Relaxed structures: ZrO

In ZrO, one Zr atom in 27 (6-fold site) was replaced by Ir or Pt. All runs used one cell of 54 atoms, in which the atoms and the lattice relaxed.

Ir substituting for Zr (6-fold site) in ZrO (P-62m), 1 in 27, relaxed in r2SCAN:
{"group": "P3", "cell": {"a": 9.188, "c": 9.591}, "sites": [["Ir", "1c", "2/3", "1/3", 0.8948], ["O", "3d", 0.1951, 0.1338, 0.3339], ["O", "3d", 0.1996, 0.7323, 0.6695], ["O", "3d", 0.1999, 0.7322, 0.9961], ["O", "3d", 0.2005, 0.137, 0.9978], ["O", "3d", 0.2012, 0.1349, 0.6692], ["O", "3d", 0.2015, 0.7328, 0.3334], ["O", "3d", 0.5176, 0.4107, 0.0191], ["O", "3d", 0.5202, 0.4012, 0.646], ["O", "3d", 0.5321, 0.3982, 0.3345], ["Zr", "1a", 0, 0, 0.1655], ["Zr", "1a", 0, 0, 0.5024], ["Zr", "1a", 0, 0, 0.8329], ["Zr", "1b", "1/3", "2/3", 0.1652], ["Zr", "1b", "1/3", "2/3", 0.5011], ["Zr", "1b", "1/3", "2/3", 0.8326], ["Zr", "1c", "2/3", "1/3", 0.1698], ["Zr", "1c", "2/3", "1/3", 0.504], ["Zr", "3d", 0.0015, 0.3328, 0.0024], ["Zr", "3d", 0.0055, 0.6714, 0.4973], ["Zr", "3d", 0.0068, 0.6739, 0.1703], ["Zr", "3d", 0.3329, 0.0012, 0.3339], ["Zr", "3d", 0.3373, 0.0018, 0.6642], ["Zr", "3d", 0.3531, 0.3395, 0.8321]]}

Ir substituting for Zr (6-fold site) in ZrO (P-62m), 1 in 27, relaxed in PBEsol:
{"group": "P3", "cell": {"a": 9.133, "c": 9.492}, "sites": [["Ir", "1a", 0, 0, 0.8934], ["O", "3d", 0.1958, 0.729, 0.9981], ["O", "3d", 0.1981, 0.732, 0.6688], ["O", "3d", 0.1993, 0.1349, 0.3343], ["O", "3d", 0.1997, 0.7277, 0.334], ["O", "3d", 0.2132, 0.1461, 0.6467], ["O", "3d", 0.2257, 0.1487, 0.0189], ["O", "3d", 0.5327, 0.3989, 0.6694], ["O", "3d", 0.5329, 0.3987, 0.9963], ["O", "3d", 0.5353, 0.3992, 0.3333], ["Zr", "1a", 0, 0, 0.1696], ["Zr", "1a", 0, 0, 0.5038], ["Zr", "1b", "1/3", "2/3", 0.1655], ["Zr", "1b", "1/3", "2/3", 0.5024], ["Zr", "1b", "1/3", "2/3", 0.8328], ["Zr", "1c", "2/3", "1/3", 0.1651], ["Zr", "1c", "2/3", "1/3", 0.5013], ["Zr", "1c", "2/3", "1/3", 0.8327], ["Zr", "3d", 0.0007, 0.6598, 0.1704], ["Zr", "3d", 0.0013, 0.3353, 0.0018], ["Zr", "3d", 0.0015, 0.3336, 0.3338], ["Zr", "3d", 0.3207, 0.3152, 0.832], ["Zr", "3d", 0.3307, 0.0016, 0.6651], ["Zr", "3d", 0.3392, 0.3384, 0.4972]]}

Ir substituting for Zr (6-fold site) in ZrO (P-62m), 1 in 27, relaxed in r2SCAN+SOC:
{"group": "P3", "cell": {"a": 9.188, "c": 9.591}, "sites": [["Ir", "1a", 0, 0, 0.1055], ["O", "3d", 0.0649, 0.8654, 0.6656], ["O", "3d", 0.0678, 0.8536, 0.3539], ["O", "3d", 0.077, 0.8513, 0.9809], ["O", "3d", 0.1341, 0.601, 0.3305], ["O", "3d", 0.1343, 0.6012, 0.0038], ["O", "3d", 0.1354, 0.6006, 0.6667], ["O", "3d", 0.4656, 0.2672, 0.3309], ["O", "3d", 0.4662, 0.2699, 0.0021], ["O", "3d", 0.4715, 0.2721, 0.6661], ["Zr", "1a", 0, 0, 0.4959], ["Zr", "1a", 0, 0, 0.8299], ["Zr", "1b", "1/3", "2/3", 0.1673], ["Zr", "1b", "1/3", "2/3", 0.499], ["Zr", "1b", "1/3", "2/3", 0.8347], ["Zr", "1c", "2/3", "1/3", 0.1671], ["Zr", "1c", "2/3", "1/3", 0.4977], ["Zr", "1c", "2/3", "1/3", 0.8345], ["Zr", "3d", 0.0006, 0.6619, 0.5027], ["Zr", "3d", 0.0021, 0.3314, 0.3357], ["Zr", "3d", 0.006, 0.686, 0.168], ["Zr", "3d", 0.3338, 0.0017, 0.666], ["Zr", "3d", 0.3354, 0.0006, 0.9977], ["Zr", "3d", 0.3405, 0.3402, 0.8298]]}

Ir substituting for Zr (6-fold site) in ZrO (P-62m), 1 in 27, relaxed in HSE06:
{"group": "P3", "cell": {"a": 9.15, "c": 9.539}, "sites": [["Ir", "1b", "1/3", "2/3", 0.1036], ["O", "3d", 0.185, 0.4421, 0.9823], ["O", "3d", 0.1866, 0.4521, 0.3537], ["O", "3d", 0.1981, 0.0658, 0.667], ["O", "3d", 0.1989, 0.4672, 0.6649], ["O", "3d", 0.199, 0.0652, 0.0037], ["O", "3d", 0.1992, 0.0658, 0.3308], ["O", "3d", 0.5299, 0.1328, 0.002], ["O", "3d", 0.5318, 0.1322, 0.3309], ["O", "3d", 0.5328, 0.1382, 0.6663], ["Zr", "1a", 0, 0, 0.1674], ["Zr", "1a", 0, 0, 0.4993], ["Zr", "1a", 0, 0, 0.8348], ["Zr", "1b", "1/3", "2/3", 0.4954], ["Zr", "1b", "1/3", "2/3", 0.8281], ["Zr", "1c", "2/3", "1/3", 0.167], ["Zr", "1c", "2/3", "1/3", 0.4978], ["Zr", "1c", "2/3", "1/3", 0.8346], ["Zr", "3d", 0.0042, 0.6691, 0.3356], ["Zr", "3d", 0.0179, 0.3455, 0.1681], ["Zr", "3d", 0.3325, 0.0045, 0.5027], ["Zr", "3d", 0.3334, 0.3319, 0.9977], ["Zr", "3d", 0.3339, 0.0064, 0.8299], ["Zr", "3d", 0.335, 0.3343, 0.6661]]}

Pt substituting for Zr (6-fold site) in ZrO (P-62m), 1 in 27, relaxed in r2SCAN:
{"group": "P-6", "cell": {"a": 9.201, "c": 9.587}, "sites": [["O", "3k", 0.1984, 0.0639, 0.5], ["O", "3k", 0.1997, 0.4717, 0.5], ["O", "3k", 0.5365, 0.1351, 0.5], ["O", "6l", 0.1979, 0.4664, 0.1638], ["O", "6l", 0.2236, 0.0728, 0.1908], ["O", "6l", 0.5345, 0.1339, 0.1639], ["Pt", "1a", 0, 0, 0], ["Zr", "1c", "1/3", "2/3", 0], ["Zr", "1e", "2/3", "1/3", 0], ["Zr", "2g", 0, 0, 0.3289], ["Zr", "2h", "1/3", "2/3", 0.3316], ["Zr", "2i", "2/3", "1/3", 0.3324], ["Zr", "3j", 0.3205, 0.0072, 0], ["Zr", "3k", 0.0017, 0.6691, 0.5], ["Zr", "6l", 0.3318, 0.3314, 0.1698], ["Zr", "6l", 0.3409, 0.0004, 0.3372]]}

Pt substituting for Zr (6-fold site) in ZrO (P-62m), 1 in 27, relaxed in PBEsol:
{"group": "P-6", "cell": {"a": 9.148, "c": 9.481}, "sites": [["O", "3j", 0.1946, 0.1334, 0], ["O", "3j", 0.2038, 0.7348, 0], ["O", "3j", 0.5321, 0.397, 0], ["O", "6l", 0.1998, 0.1361, 0.3357], ["O", "6l", 0.2009, 0.7337, 0.3357], ["O", "6l", 0.5162, 0.406, 0.3095], ["Pt", "1f", "2/3", "1/3", 0.5], ["Zr", "1b", 0, 0, 0.5], ["Zr", "1d", "1/3", "2/3", 0.5], ["Zr", "2g", 0, 0, 0.1684], ["Zr", "2h", "1/3", "2/3", 0.1677], ["Zr", "2i", "2/3", "1/3", 0.1712], ["Zr", "3j", 0.3342, 0.0024, 0], ["Zr", "3k", 0.3516, 0.3394, 0.5], ["Zr", "6l", 0.0078, 0.6744, 0.1626], ["Zr", "6l", 0.3354, 0.0022, 0.3315]]}

Pt substituting for Zr (6-fold site) in ZrO (P-62m), 1 in 27, relaxed in r2SCAN+SOC:
{"group": "P-6", "cell": {"a": 9.201, "c": 9.585}, "sites": [["O", "3j", 0.195, 0.1336, 0], ["O", "3j", 0.203, 0.7345, 0], ["O", "3j", 0.5322, 0.3973, 0], ["O", "6l", 0.2003, 0.1355, 0.336], ["O", "6l", 0.2012, 0.7338, 0.3359], ["O", "6l", 0.5162, 0.4059, 0.3097], ["Pt", "1f", "2/3", "1/3", 0.5], ["Zr", "1b", 0, 0, 0.5], ["Zr", "1d", "1/3", "2/3", 0.5], ["Zr", "2g", 0, 0, 0.1683], ["Zr", "2h", "1/3", "2/3", 0.1675], ["Zr", "2i", "2/3", "1/3", 0.1707], ["Zr", "3j", 0.3338, 0.0022, 0], ["Zr", "3k", 0.3525, 0.3402, 0.5], ["Zr", "6l", 0.0071, 0.6735, 0.1629], ["Zr", "6l", 0.3352, 0.0014, 0.3302]]}

Pt substituting for Zr (6-fold site) in ZrO (P-62m), 1 in 27, relaxed in HSE06:
{"group": "P-6", "cell": {"a": 9.161, "c": 9.54}, "sites": [["O", "3j", 0.0637, 0.1982, 0], ["O", "3j", 0.135, 0.5357, 0], ["O", "3j", 0.4716, 0.1997, 0], ["O", "6l", 0.0725, 0.2236, 0.3104], ["O", "6l", 0.1338, 0.5345, 0.3363], ["O", "6l", 0.4663, 0.1982, 0.3361], ["Pt", "1b", 0, 0, 0.5], ["Zr", "1d", "1/3", "2/3", 0.5], ["Zr", "1f", "2/3", "1/3", 0.5], ["Zr", "2g", 0, 0, 0.171], ["Zr", "2h", "1/3", "2/3", 0.1675], ["Zr", "2i", "2/3", "1/3", 0.1681], ["Zr", "3j", 0.3325, 0.3312, 0], ["Zr", "3k", 0.0079, 0.3228, 0.5], ["Zr", "6l", 0.0005, 0.3403, 0.1628], ["Zr", "6l", 0.0008, 0.6688, 0.3295]]}

Pt substituting for Zr (6-fold site) in ZrO (P-62m), 1 in 27, relaxed in HISS:
{"group": "P-6", "cell": {"a": 9.1, "c": 9.585}, "sites": [["O", "3j", 0.1985, 0.7272, 0], ["O", "3j", 0.1986, 0.1352, 0], ["O", "3j", 0.5333, 0.3973, 0], ["O", "6l", 0.1974, 0.7308, 0.3345], ["O", "6l", 0.213, 0.1451, 0.3162], ["O", "6l", 0.5323, 0.3978, 0.3362], ["Pt", "1b", 0, 0, 0.5], ["Zr", "1d", "1/3", "2/3", 0.5], ["Zr", "1f", "2/3", "1/3", 0.5], ["Zr", "2g", 0, 0, 0.167], ["Zr", "2h", "1/3", "2/3", 0.1675], ["Zr", "2i", "2/3", "1/3", 0.1675], ["Zr", "3j", 0.0012, 0.334, 0], ["Zr", "3k", 0.3266, 0.3189, 0.5], ["Zr", "6l", 0.0009, 0.6634, 0.1643], ["Zr", "6l", 0.3329, 0.0011, 0.3286]]}
